Relaxed surfaces of FMg2N2B (P-6m2)

Miller indices refer to the conventional cell with roughly a = 3.5 Å, c = 7.8 Å. A slab's termination, or an adsorbate's site, needn't be the most stable one. Unless it was free, the lattice is the bulk crystal's, which may come from another functional.

A (0001) slab (4 B, 4 F, 8 Mg and 8 N atoms), relaxed in r2SCAN+rVV10:
24
Lattice="3.4027 0 0 0 5.8937 0 0 0 29.8209" pbc="T T F"
F 0 4.332 7.884
Mg 1.701 3.31 8.904
Mg 0 5.885 9.16
N 0 2.068 9.493
N 1.701 5.102 9.922
B 0 2.073 10.842
B 1.701 5.116 11.246
N 0 2.083 12.188
N 1.701 5.09 12.576
Mg 1.701 3.06 12.928
Mg 0 0.19 13.169
F 1.701 2.912 14.789
F 0 5.858 15.032
Mg 1.701 3.137 16.652
Mg 0 0.114 16.893
N 0 2.143 17.245
N 1.701 5.03 17.633
B 0 2.169 18.575
B 1.701 5.02 18.979
N 0 2.155 19.899
N 1.701 5.015 20.328
Mg 1.701 2.938 20.661
Mg 0 0.363 20.917
F 1.701 1.385 21.936

A (11-20) slab (6 B, 6 F, 12 Mg and 12 N atoms), relaxed in r2SCAN+rVV10:
36
Lattice="5.8937 0 0 0 7.7505 0 0 0 22.8268" pbc="T T F"
F 5.617 0 6.921
N 1.929 2.539 7.194
B 1.926 3.875 7.155
N 1.929 5.211 7.194
Mg 0.16 1.756 7.361
Mg 0.16 5.995 7.361
Mg 2.947 1.882 8.801
N 4.918 2.537 8.846
B 4.93 3.875 8.826
N 4.918 5.213 8.846
Mg 2.947 5.868 8.801
F 2.86 0 8.93
F 0.02 0 10.361
Mg 0.019 1.877 10.575
N 1.985 2.536 10.568
B 1.985 3.875 10.564
N 1.985 5.214 10.568
Mg 0.019 5.873 10.575
Mg 2.966 1.877 12.251
N 4.932 2.536 12.258
B 4.931 3.875 12.263
N 4.932 5.214 12.258
Mg 2.966 5.873 12.251
F 2.967 0 12.465
F 5.807 0 13.897
Mg 0.001 1.882 14.025
N 1.971 2.537 13.981
B 1.983 3.875 14.001
N 1.971 5.213 13.981
Mg 0.001 5.868 14.025
Mg 3.107 1.756 15.466
Mg 3.107 5.995 15.466
N 4.875 2.539 15.633
N 4.875 5.211 15.633
B 4.873 3.875 15.671
F 2.67 0 15.906

A (21-31) slab (10 B, 10 F, 20 Mg and 20 N atoms), relaxed in r2SCAN+rVV10 with the first 24 atoms held:
60
Lattice="8.4645 0 0 -3.4197 8.3279 0 0 0 24.8819" pbc="T T F"
N -1.096 7.892 10.467
Mg 4.702 2.626 10.576
B 3.548 0.067 10.658
N 4.772 0.569 10.848
F 6.413 3.328 10.841
Mg -0.341 4.031 11.107
N 0.956 2.478 11.57
Mg 3.334 5.54 11.678
B 2.18 2.981 11.76
F 5.045 6.242 11.944
N 3.405 3.483 11.95
Mg -1.709 6.945 12.21
N -0.412 5.392 12.672
Mg 5.386 0.126 12.781
B 0.813 5.895 12.863
F 7.097 0.829 13.046
N 2.037 6.398 13.053
Mg 0.343 1.531 13.312
N -1.779 8.306 13.775
Mg 4.018 3.04 13.883
B 2.864 0.481 13.965
F 5.729 3.743 14.149
N 4.089 0.984 14.155
Mg -1.025 4.445 14.415
N 0.571 6.229 7.182
B 1.291 7.353 7.266
F -1.228 3.21 7.413
Mg 5.705 2.075 7.511
N 5.433 0.135 7.557
Mg 0.46 4.168 7.74
N 1.709 2.564 8.343
B 2.996 2.819 8.409
F 5.916 6.085 8.446
N 4.317 3.163 8.573
Mg 4.322 5.176 8.618
Mg -0.735 6.595 8.755
Mg 2.698 8.051 9.409
F 7.772 0.609 9.713
N 0.378 5.101 9.667
B 1.623 5.542 9.659
Mg 1.088 1.252 9.803
N 2.889 6.007 9.756
N 0.183 2.766 15.035
Mg 2.453 5.878 15.024
B 1.42 3.268 15.186
Mg -2.426 7.259 15.246
N 2.64 3.814 15.298
F 4.289 6.393 15.572
N -1.417 5.698 16.103
Mg 4.394 0.356 16.18
B -0.151 6.175 16.254
N 1.075 6.665 16.263
Mg -0.573 1.435 16.38
F 6.046 1.298 16.587
Mg 3.342 3.191 17.086
N -2.792 8.247 17.074
B 1.798 0.601 17.277
N 2.928 1.284 17.34
Mg 5.401 6.081 17.296
F 4.392 4.577 17.867

A (11-22) slab (7 B, 7 F, 14 Mg and 14 N atoms), relaxed in r2SCAN+rVV10:
42
Lattice="5.8937 0 0 0 8.4645 0 0 0 25.2806" pbc="T T F"
F 4.155 0.446 7.099
Mg 5.694 1.467 7.46
N 1.603 2.222 7.457
B 1.699 3.466 7.948
Mg 2.972 1.186 8.525
N 1.83 4.671 8.517
Mg 0.178 5.584 9.009
N 4.815 1.87 9.247
F 5.825 7.435 9.173
B 4.88 3.131 9.644
N 4.893 4.384 10.118
Mg 5.887 0.487 10.337
Mg 2.867 4.731 10.251
N 2.005 0.93 10.461
B 2.005 2.15 11.02
F 2.669 6.447 11.027
N 1.98 3.358 11.6
Mg 2.923 8.132 11.831
Mg 0.037 4.026 11.892
N 4.907 0.255 12.138
B 4.897 1.497 12.64
F 0.096 5.729 12.64
N 4.907 2.738 13.142
Mg 2.923 3.326 13.449
Mg 0.037 7.431 13.388
N 1.98 8.1 13.681
B 2.005 0.843 14.261
F 2.669 5.011 14.254
N 2.005 2.063 14.819
Mg 5.887 2.506 14.944
Mg 2.867 6.726 15.029
N 4.893 7.074 15.162
B 4.88 8.327 15.637
N 4.815 1.123 16.033
F 5.825 4.022 16.107
Mg 0.178 5.873 16.272
Mg 2.972 1.807 16.756
N 1.83 6.786 16.764
B 1.699 7.992 17.332
N 1.603 0.771 17.824
Mg 5.694 1.526 17.821
F 4.155 2.547 18.182

A (21-30) slab (10 B, 10 F, 20 Mg and 20 N atoms), relaxed in r2SCAN+rVV10 with the first 24 atoms held:
60
Lattice="7.7505 0 0 0 9.0027 0 0 0 24.7154" pbc="T T F"
F 0 0.643 10.501
Mg 1.868 0.643 10.501
Mg 5.882 0.643 10.501
N 2.538 7.717 10.873
B 3.875 7.717 10.873
N 5.212 7.717 10.873
F 0 3.858 11.615
Mg 1.868 3.858 11.615
Mg 5.882 3.858 11.615
N 2.538 1.929 11.986
B 3.875 1.929 11.986
N 5.212 1.929 11.986
F 0 7.074 12.729
Mg 1.868 7.074 12.729
Mg 5.882 7.074 12.729
N 2.538 5.144 13.1
B 3.875 5.144 13.1
N 5.212 5.144 13.1
F 0 1.286 13.843
Mg 1.868 1.286 13.843
Mg 5.882 1.286 13.843
N 2.538 8.36 14.214
B 3.875 8.36 14.214
N 5.212 8.36 14.214
F 0 0.213 6.862
Mg 1.762 8.817 7.344
Mg 5.988 8.817 7.344
N 2.538 7.059 7.547
B 3.875 7.057 7.506
N 5.212 7.059 7.547
F 0 3.28 7.918
Mg 1.797 3.186 8.389
Mg 5.953 3.186 8.389
N 2.531 1.303 8.534
B 3.875 1.292 8.528
N 5.22 1.303 8.534
F 0 6.52 9.32
Mg 1.889 6.432 9.369
Mg 5.861 6.432 9.369
N 2.537 4.473 9.708
B 3.875 4.471 9.705
N 5.214 4.473 9.708
F 0 4.393 14.726
Mg 1.847 4.549 15.003
Mg 5.903 4.549 15.003
N 2.537 2.605 15.298
B 3.875 2.596 15.325
N 5.213 2.605 15.298
F 0 8.022 16.011
Mg 1.869 7.719 16.206
Mg 5.882 7.719 16.206
N 2.543 5.829 16.345
N 5.208 5.829 16.345
B 3.875 5.815 16.406
Mg 1.747 1.82 17.001
Mg 6.003 1.82 17.001
F 0 2.384 17.293
N 2.544 0.132 17.492
B 3.875 0.129 17.55
N 5.207 0.132 17.492

A (21-31) slab (20 B, 20 F, 40 Mg and 40 N atoms), relaxed in r2SCAN+rVV10 with the first 46 atoms held:
120
Lattice="9.0027 0 0 -2.5722 15.6602 0 0 0 25.3447" pbc="T T F"
N 1.929 5.846 10.93
N 5.144 13.676 10.93
Mg 3.858 2.483 11.038
Mg 7.074 10.313 11.038
B 1.929 4.522 11.12
B 5.144 12.352 11.12
F 3.858 0.634 11.304
N 1.929 3.199 11.311
F 7.074 8.464 11.304
N 5.144 11.029 11.311
Mg 7.074 6.615 11.57
Mg 1.286 14.445 11.57
N 5.144 6.004 12.033
N -0.643 13.834 12.033
Mg 7.074 2.641 12.141
Mg 1.286 10.472 12.141
B 5.144 4.681 12.223
B -0.643 12.511 12.223
F 7.074 0.792 12.407
N 5.144 3.357 12.413
F 1.286 8.622 12.407
N -0.643 11.188 12.413
Mg 1.286 6.773 12.672
Mg 4.501 14.603 12.672
N -0.643 6.163 13.135
N 2.572 13.993 13.135
Mg 1.286 2.8 13.243
Mg 4.501 10.63 13.243
B -0.643 4.839 13.325
B 2.572 12.669 13.325
F 1.286 0.951 13.509
N 8.36 3.516 13.516
F 4.501 8.781 13.509
N 2.572 11.346 13.516
Mg 4.501 6.931 13.775
Mg -1.286 14.761 13.775
N 2.572 6.321 14.238
N 5.787 14.151 14.238
Mg 4.501 2.958 14.346
Mg -1.286 10.788 14.346
B 2.572 4.998 14.428
B 5.787 12.828 14.428
F 4.501 1.109 14.612
N 2.572 3.674 14.618
F -1.286 8.939 14.612
N 5.787 11.504 14.618
Mg 6.263 13.75 7.396
F 3.178 0.185 7.638
N -0.229 5.053 7.56
N 4.494 13.043 7.648
B 0.464 3.926 7.669
F 6.833 7.694 7.811
B 4.554 11.709 7.804
Mg 2.936 2.077 7.878
N 1.158 2.799 7.967
Mg 6.277 9.422 8.084
N 4.603 10.406 8.055
Mg 6.921 5.789 8.196
Mg 0.487 14.23 8.527
N -1.263 13.233 8.68
F 6.587 0.154 8.836
B 4.683 4.065 8.844
N 4.928 5.348 8.751
B -1.245 11.893 8.832
F 0.79 7.913 8.906
N 4.488 2.708 8.999
N -1.235 10.565 9.015
Mg 6.35 1.976 9.093
Mg 0.598 9.705 9.128
Mg 0.598 6.023 9.244
Mg 3.844 13.984 9.308
N 1.867 13.495 9.772
F 0.951 0.356 9.899
Mg 0.653 2.312 9.88
Mg 3.867 10.098 9.92
B 1.865 12.162 9.941
B 7.732 4.243 10.142
N 7.78 5.558 10.086
F 3.996 8.236 10.121
N 1.9 10.84 10.145
N 7.698 2.892 10.197
Mg 3.96 6.334 10.338
Mg -1.956 14.271 10.546
Mg 7.715 7.098 14.982
Mg 2 14.929 14.952
N 0.03 14.359 15.325
N 5.711 6.619 15.439
B 5.727 5.274 15.523
Mg 1.985 11.012 15.528
B 0.013 13.039 15.545
F 8.162 1.264 15.648
N 5.761 3.955 15.585
N 0.035 11.703 15.695
Mg 1.849 7.206 15.778
Mg 7.674 3.082 15.939
F 1.76 9.131 15.994
Mg 5.157 15.135 16.138
N 3.282 14.462 16.38
N 0.014 6.948 16.623
B 3.261 13.155 16.639
Mg 1.955 3.524 16.676
N 0.095 4.278 16.741
Mg 5.195 11.262 16.718
B 0.028 5.585 16.754
N 3.27 11.825 16.784
Mg -0.799 15.557 16.784
Mg 4.769 7.665 16.899
F 2.366 1.659 16.953
F 5.415 9.374 16.98
Mg 5.092 3.526 17.469
N -2.387 14.691 17.475
N 2.916 7.141 17.581
Mg -0.66 11.216 17.561
F 6.636 2.555 17.688
B 6.634 13.388 17.739
N 3.415 4.514 17.792
B 3.147 5.803 17.766
Mg 1.095 8.204 17.874
N 6.637 12.06 17.891
F 0.243 9.781 18.388

A (11-24) slab (8 B, 8 F, 16 Mg and 16 N atoms), relaxed in r2SCAN+rVV10 with the first 22 atoms held:
48
Lattice="5.8937 0 0 0 10.3142 0 0 0 25.9176" pbc="T T F"
B 1.965 0.667 11.041
F 0 5.824 11.041
Mg 2.947 8.35 10.995
Mg 2.947 3.298 11.087
N 4.911 8.854 11.437
N 1.965 1.671 11.923
F 2.947 4.701 12.32
Mg 0 7.228 12.274
B 4.911 9.859 12.32
Mg 0 2.175 12.365
N 1.965 7.731 12.716
N 4.911 0.549 13.202
Mg 2.947 1.052 13.644
F 0 3.579 13.598
Mg 2.947 6.105 13.552
B 1.965 8.736 13.598
N 4.911 6.609 13.994
N 1.965 9.741 14.48
Mg 0 4.983 14.831
F 2.947 2.456 14.876
B 4.911 7.613 14.876
Mg 0 10.244 14.922
Mg 0.332 0.849 7.518
N 2.075 1.657 7.654
F 0.641 9.305 7.771
B 2.03 2.728 8.46
Mg 2.949 0.042 8.6
N 4.83 0.851 8.931
F 3.829 8.545 9.004
N 1.981 3.741 9.34
Mg 5.701 9.384 9.6
B 4.879 1.863 9.784
Mg 0.24 4.293 10.007
N 1.817 9.908 10.268
N 4.918 2.851 10.687
N 1.971 5.429 15.231
N 4.764 8.686 15.649
Mg 3.187 3.988 15.911
B 1.932 6.417 16.134
Mg 2.754 9.211 16.318
N 4.928 4.54 16.577
F 0.882 10.049 16.914
N 1.883 7.429 16.987
Mg 0.002 8.238 17.318
B 4.977 5.552 17.458
F 3.587 9.29 18.147
N 5.022 6.623 18.264
Mg 3.279 7.432 18.4

A (10-11) slab (10 B, 10 F, 20 Mg and 20 N atoms), relaxed in r2SCAN+rVV10 with the first 22 atoms held:
60
Lattice="6.8054 0 0 1.7014 8.2918 0 0 0 28.0923" pbc="T T F"
B 3.403 2.226 11.546
B 6.805 2.226 11.546
N 3.403 3.476 12.021
N 6.805 3.476 12.021
F 1.701 6.197 12.005
F 5.104 6.197 12.005
Mg 1.701 7.944 12.669
Mg 5.104 7.944 12.669
N 3.403 8.221 13.825
N 6.805 8.221 13.825
Mg 3.403 3.404 14.095
Mg 6.805 3.404 14.095
B 1.701 1.179 14.3
B 5.104 1.179 14.3
N 1.701 2.428 14.775
N 5.104 2.428 14.775
F 3.403 5.15 14.759
F 6.805 5.15 14.759
Mg 3.403 6.896 15.423
Mg 6.805 6.896 15.423
N 1.701 7.173 16.58
N 5.104 7.173 16.58
Mg 6.8 1.946 7.326
N 1.621 2.253 8.37
N 5.184 2.272 8.381
B 1.688 3.48 8.818
B 5.122 3.502 8.82
F 3.334 7.534 8.925
F 6.855 7.535 8.941
Mg 3.398 5.711 9.003
Mg 6.818 5.712 9.053
N 1.716 4.738 9.341
N 5.098 4.764 9.337
Mg 1.716 0.888 9.862
Mg 5.088 0.896 9.864
N 3.402 0.985 11.049
N 6.805 0.984 11.052
Mg 1.704 4.423 11.444
Mg 5.103 4.425 11.44
Mg 1.634 2.329 16.912
Mg 5.037 2.306 16.92
B 3.365 0.131 17.059
B 6.777 0.125 17.083
F 1.754 4.147 17.254
N 3.326 1.372 17.526
N 6.731 1.383 17.538
F 4.899 3.998 17.788
Mg 5.177 5.895 18.101
Mg 1.799 5.744 18.241
N 6.85 5.973 19.184
N 3.567 5.848 19.359
Mg 3.128 1.05 19.69
Mg 6.571 1.199 19.726
B 6.733 7.177 19.741
B 3.349 7.109 19.808
Mg 4.361 4.049 19.87
N 1.412 0.088 20.055
N 4.871 0.153 20.093
F 2.963 2.868 20.143
F 5.857 2.939 20.157

A (31-42) slab (13 B, 13 F, 26 Mg and 26 N atoms), relaxed in r2SCAN+rVV10 with the first 30 atoms held:
78
Lattice="9.7368 0 0 -2.6019 9.9806 0 0 0 24.4683" pbc="T T F"
N 8.905 1.754 10.359
Mg 5.055 2.187 10.516
Mg 3.864 7.098 10.487
B 7.841 2.515 10.635
F 3.567 3.25 10.901
N 6.777 3.276 10.911
N 4.52 8.95 11.159
Mg 2.08 4.313 11.287
Mg 0.669 9.383 11.315
B 3.456 9.711 11.434
F 1.784 0.465 11.701
N 4.993 0.491 11.71
N 2.736 6.165 11.958
Mg 0.297 1.528 12.087
Mg -1.115 6.597 12.115
B 1.672 6.925 12.234
N 0.608 7.686 12.51
F 7.135 7.66 12.501
N 0.952 3.379 12.758
Mg 6.838 3.812 12.915
Mg 5.648 8.724 12.886
B -0.112 4.14 13.034
N -1.176 4.901 13.31
F 5.351 4.875 13.3
N 8.905 0.594 13.558
Mg 5.055 1.027 13.715
Mg 3.864 5.938 13.686
B 7.841 1.355 13.834
F 3.567 2.09 14.1
N 6.777 2.116 14.109
N -0.251 4.336 7.251
B 8.157 4.404 7.366
F 3.293 4.481 7.4
Mg 3.751 8.286 7.518
Mg 5.033 3.722 7.591
N 6.84 4.446 7.686
Mg 1.545 5.212 7.895
N 6.803 0.115 8.073
B 5.823 0.989 8.196
F 1.449 1.698 8.257
N 4.793 1.849 8.424
Mg 3.058 0.858 8.48
N 2.434 7.223 8.583
Mg 0.067 2.92 8.783
B 1.456 8.085 8.888
F 6.868 8.804 8.959
Mg -1.289 7.894 9.208
N 0.457 8.943 9.203
Mg 8.128 0.001 9.646
N 0.896 4.579 9.745
Mg 6.854 4.974 9.664
F 5.235 6.015 9.787
B -0.153 5.365 9.917
N -1.236 6.147 10.104
Mg 2.056 3.205 14.337
N 4.53 7.786 14.357
Mg 0.701 8.144 14.594
B 3.479 8.556 14.678
F -0.772 9.294 14.732
N 2.404 9.314 14.923
N 2.921 4.812 15.225
Mg 0.509 0.482 15.424
Mg -0.931 5.339 15.421
B 1.853 5.622 15.441
N 0.79 6.404 15.527
F 7.175 6.286 15.659
Mg 5.977 7.663 15.816
N 1.323 2.32 15.99
Mg 6.982 2.609 16.24
B 0.158 2.963 16.242
N 8.726 3.567 16.347
Mg 3.324 3.02 16.522
F 5.214 3.284 16.529
N 6.446 9.368 16.626
Mg 5.096 0.204 16.784
B 7.972 0.088 16.982
N 6.879 0.807 17.208
F 3.658 1.252 17.241

A (31-42) slab (13 B, 13 F, 26 Mg and 26 N atoms), relaxed in r2SCAN+rVV10 with the first 30 atoms held:
78
Lattice="9.7368 0 0 -2.6019 9.9806 0 0 0 24.8446" pbc="T T F"
Mg 5.055 2.187 10.516
Mg 3.864 7.098 10.487
B 7.841 2.515 10.635
F 3.567 3.25 10.901
N 6.777 3.276 10.911
N 4.52 8.95 11.159
Mg 2.08 4.313 11.287
Mg 0.669 9.383 11.315
B 3.456 9.711 11.434
F 1.784 0.465 11.701
N 4.993 0.491 11.71
N 2.736 6.165 11.958
Mg 0.297 1.528 12.087
Mg -1.115 6.597 12.115
B 1.672 6.925 12.234
N 0.608 7.686 12.51
F 7.135 7.66 12.501
N 0.952 3.379 12.758
Mg 6.838 3.812 12.915
Mg 5.648 8.724 12.886
B -0.112 4.14 13.034
N -1.176 4.901 13.31
F 5.351 4.875 13.3
N 8.905 0.594 13.558
Mg 5.055 1.027 13.715
Mg 3.864 5.938 13.686
B 7.841 1.355 13.834
F 3.567 2.09 14.1
N 6.777 2.116 14.109
N 4.52 7.79 14.357
N -0.313 4.488 7.377
B 8.084 4.546 7.446
F 3.227 4.503 7.464
Mg 4.977 3.774 7.579
N 6.766 4.603 7.733
Mg 1.574 5.307 8.055
N 7.025 0.661 8.167
F 1.412 1.626 8.229
B 5.889 1.264 8.257
Mg 3.086 0.831 8.383
N 4.702 1.962 8.462
Mg 0.014 2.855 8.691
N 2.352 7.066 8.995
Mg -1.187 7.825 9.123
B 1.485 8.045 9.068
F 6.985 8.772 9.24
N 0.478 8.975 9.257
Mg 5.558 9.977 9.564
Mg 6.835 5.004 9.707
N 0.818 4.429 9.832
B -0.185 5.278 9.957
N -1.213 6.127 10.171
F 5.343 5.972 10.339
N 8.927 1.774 10.403
Mg 2.081 3.223 14.268
Mg 0.839 8.07 14.529
B 3.504 8.589 14.714
Mg 0.48 0.489 14.991
N 2.444 9.351 14.997
F -0.515 9.356 15.173
N 2.942 4.749 15.33
Mg -0.876 5.239 15.369
B 1.878 5.582 15.545
N 0.822 6.368 15.61
Mg 6.116 7.692 15.722
F 7.233 6.211 15.835
N 1.535 2.027 16.15
Mg 7.22 2.313 16.167
B 0.359 2.745 16.332
N -0.789 3.373 16.303
Mg 3.402 3.07 16.363
F 5.085 2.261 16.67
N 6.96 9.368 16.654
Mg 5.276 0.198 16.849
B 5.775 9.951 17.007
Mg 1.777 0.047 17.061
N 7.201 0.522 17.185
F 3.546 0.069 17.697

A (21-30) slab (20 B, 20 F, 40 Mg and 40 N atoms), relaxed in r2SCAN+rVV10 with the first 42 atoms held:
120
Lattice="9.0027 0 0 0 15.5009 0 0 0 25.458" pbc="T T F"
N 7.717 2.538 10.873
B 7.717 3.875 10.873
N 7.717 5.212 10.873
N 7.717 10.289 10.873
B 7.717 11.626 10.873
N 7.717 12.963 10.873
F 3.858 0 11.615
Mg 3.858 1.868 11.615
Mg 3.858 5.882 11.615
F 3.858 7.75 11.615
Mg 3.858 9.619 11.615
Mg 3.858 13.633 11.615
N 1.929 2.538 11.986
B 1.929 3.875 11.986
N 1.929 5.212 11.986
N 1.929 10.289 11.986
B 1.929 11.626 11.986
N 1.929 12.963 11.986
F 7.074 0 12.729
Mg 7.074 1.868 12.729
Mg 7.074 5.882 12.729
F 7.074 7.75 12.729
Mg 7.074 9.619 12.729
Mg 7.074 13.633 12.729
N 5.144 2.538 13.1
B 5.144 3.875 13.1
N 5.144 5.212 13.1
N 5.144 10.289 13.1
B 5.144 11.626 13.1
N 5.144 12.963 13.1
F 1.286 0 13.843
Mg 1.286 1.868 13.843
Mg 1.286 5.882 13.843
F 1.286 7.75 13.843
Mg 1.286 9.619 13.843
Mg 1.286 13.633 13.843
N 8.36 2.538 14.214
B 8.36 3.875 14.214
N 8.36 5.212 14.214
N 8.36 10.289 14.214
B 8.36 11.626 14.214
N 8.36 12.963 14.214
F 8.878 7.75 6.982
Mg 8.682 5.882 7.339
Mg 8.682 9.619 7.339
N 5.589 2.71 7.505
B 6.286 3.844 7.451
B 6.286 11.657 7.451
N 5.589 12.791 7.505
N 6.969 5.008 7.575
N 6.969 10.493 7.575
F 3.361 7.75 7.864
F 3.69 0 8.196
Mg 3.728 1.944 8.204
Mg 3.728 13.557 8.204
Mg 3.138 5.983 8.416
Mg 3.138 9.518 8.416
N 1.255 5.282 8.498
N 1.255 10.219 8.498
B 1.472 3.918 8.551
B 1.472 11.582 8.551
N 1.763 2.647 8.678
N 1.763 12.854 8.678
Mg 6.392 1.901 9.27
Mg 6.397 5.85 9.324
F 6.617 7.75 9.34
Mg 6.397 9.651 9.324
Mg 6.392 13.6 9.27
F 6.573 0 9.376
N 4.445 5.297 9.751
N 4.445 10.204 9.751
B 4.514 3.948 9.854
B 4.514 11.553 9.854
N 4.603 2.647 10.022
N 4.603 12.854 10.022
Mg 0.739 1.885 10.316
Mg 0.739 13.616 10.316
Mg 0.634 5.856 10.448
F 0.812 7.75 10.402
Mg 0.634 9.645 10.448
F 0.717 0 10.479
F 4.386 0 15.029
Mg 4.45 1.884 15.018
Mg 4.529 5.858 14.979
Mg 4.529 9.642 14.979
Mg 4.45 13.617 15.018
F 4.486 7.75 15.054
B 2.502 3.886 15.447
N 2.555 5.219 15.383
N 2.555 10.281 15.383
B 2.502 11.615 15.447
N 2.469 2.54 15.486
N 2.469 12.96 15.486
Mg 7.561 1.874 15.847
Mg 7.561 13.627 15.847
Mg 7.632 5.833 16.135
Mg 7.632 9.668 16.135
F 7.964 7.75 16.187
F 7.569 0 16.31
N 5.777 5.049 16.353
N 5.777 10.452 16.353
B 5.74 3.753 16.546
B 5.74 11.748 16.546
N 5.741 2.384 16.657
N 5.741 13.117 16.657
Mg 1.464 1.762 17.05
Mg 1.632 5.989 16.995
Mg 1.632 9.512 16.995
Mg 1.464 13.739 17.05
F 1.887 0 17.493
N 0.013 5.019 17.482
F 2.014 7.75 17.466
N 0.013 10.482 17.482
N 8.623 2.373 17.644
B 8.809 3.731 17.609
B 8.809 11.77 17.609
N 8.623 13.128 17.644
Mg 6.786 1.674 18.252
Mg 6.786 13.827 18.252
F 6.531 0 19.083

A (21-32) slab (10 B, 10 F, 20 Mg and 20 N atoms), relaxed in r2SCAN+rVV10 with the first 24 atoms held:
60
Lattice="8.4645 0 0 2.7358 8.577 0 0 0 25.2347" pbc="T T F"
N 5.456 2.984 10.581
F 8.465 4.05 10.926
N 3.692 6.922 10.913
B 4.916 6.532 11.283
Mg 1.711 3.504 11.442
Mg 7.438 7.752 11.48
N 6.14 6.141 11.652
N 1.64 1.502 11.984
F 9.148 7.207 11.996
B 2.864 1.111 12.353
Mg 2.395 6.661 12.512
Mg 5.386 2.332 12.551
N 4.089 0.721 12.722
F 7.097 1.786 13.067
N 2.324 4.658 13.054
B 3.548 4.268 13.424
Mg 8.807 1.241 13.583
Mg 6.07 5.489 13.621
N 4.772 3.878 13.793
F 7.781 4.943 14.137
N 3.008 7.815 14.125
B 4.232 7.425 14.494
Mg 4.018 0.068 14.692
Mg 9.491 4.397 14.653
F 1.494 1.518 6.811
Mg 4.513 8.266 7.398
N 4.526 6.329 7.644
B 5.708 5.819 8.018
Mg 2.257 2.438 8.332
N 6.853 5.312 8.493
F 10.074 6.343 8.484
Mg 8.271 6.638 8.587
N 2.626 0.584 9.015
B 3.879 0.218 9.219
Mg 3.283 5.791 9.175
F 8.185 1.089 9.46
N 7.871 8.408 9.488
Mg 6.355 1.411 9.698
N 3.035 3.741 9.682
B 4.247 3.337 10.116
Mg 6.736 4.625 10.402
Mg 1.171 0.294 10.472
N 5.475 7.052 14.8
F 8.585 8.267 14.807
N 1.013 2.384 15.16
B 2.235 2.032 15.584
Mg 4.709 3.374 15.84
Mg 10.02 7.525 15.822
N 3.482 1.687 15.934
N 10.167 5.539 16.131
F 6.516 3.039 16.224
Mg 8.013 2.025 16.531
B 2.916 5.239 16.594
N 4.175 4.941 16.928
Mg 5.299 6.601 16.921
F 7.072 7.543 17.083
N 7.819 0.253 17.272
Mg 3.456 0.543 17.615
B 3.31 8.497 17.708
N 4.563 8.175 18.01

A (11-24) slab (8 B, 8 F, 16 Mg and 16 N atoms), relaxed in r2SCAN+rVV10:
48
Lattice="5.8937 0 0 0 10.3142 0 0 0 25.0335" pbc="T T F"
N 2.259 2.203 7.387
B 2.02 3.278 8.048
Mg 2.954 0.593 8.127
F 0.63 7.745 8.478
N 4.862 0.542 8.713
N 1.776 4.341 8.912
Mg 1.702 6.299 9.007
B 4.864 1.65 9.408
F 3.314 7.121 9.391
Mg 0.101 9.372 9.361
Mg 5.79 4.245 9.499
N 2.007 10.021 9.779
N 4.785 2.755 10.218
F 0.139 5.93 10.423
Mg 2.83 3.368 10.483
B 1.938 0.748 10.606
Mg 3.1 8.527 10.629
N 5.034 8.847 11.17
N 1.901 1.785 11.458
F 2.923 4.695 11.832
Mg 5.835 2.207 11.93
Mg 5.891 7.166 11.92
B 4.985 9.894 11.989
N 1.986 7.67 12.191
N 4.933 0.61 12.843
B 2.038 8.701 13.045
Mg 2.944 1.115 13.114
Mg 2.888 6.073 13.103
F 5.87 3.585 13.202
N 4.848 6.496 13.576
N 2.088 9.748 13.863
B 4.884 7.532 14.428
Mg 0.153 10.067 14.404
F 3.086 2.35 14.611
Mg 5.777 4.912 14.551
N 1.839 5.525 14.815
N 4.954 8.573 15.254
Mg 2.844 4.035 15.535
F 0.367 1.159 15.643
B 1.918 6.63 15.625
Mg 3.048 9.222 15.672
Mg 4.649 1.981 16.026
N 4.723 3.939 16.122
N 1.915 7.738 16.32
F 3.577 0.535 16.556
Mg 0.007 7.688 16.906
B 4.967 5.002 16.985
N 5.206 6.077 17.646
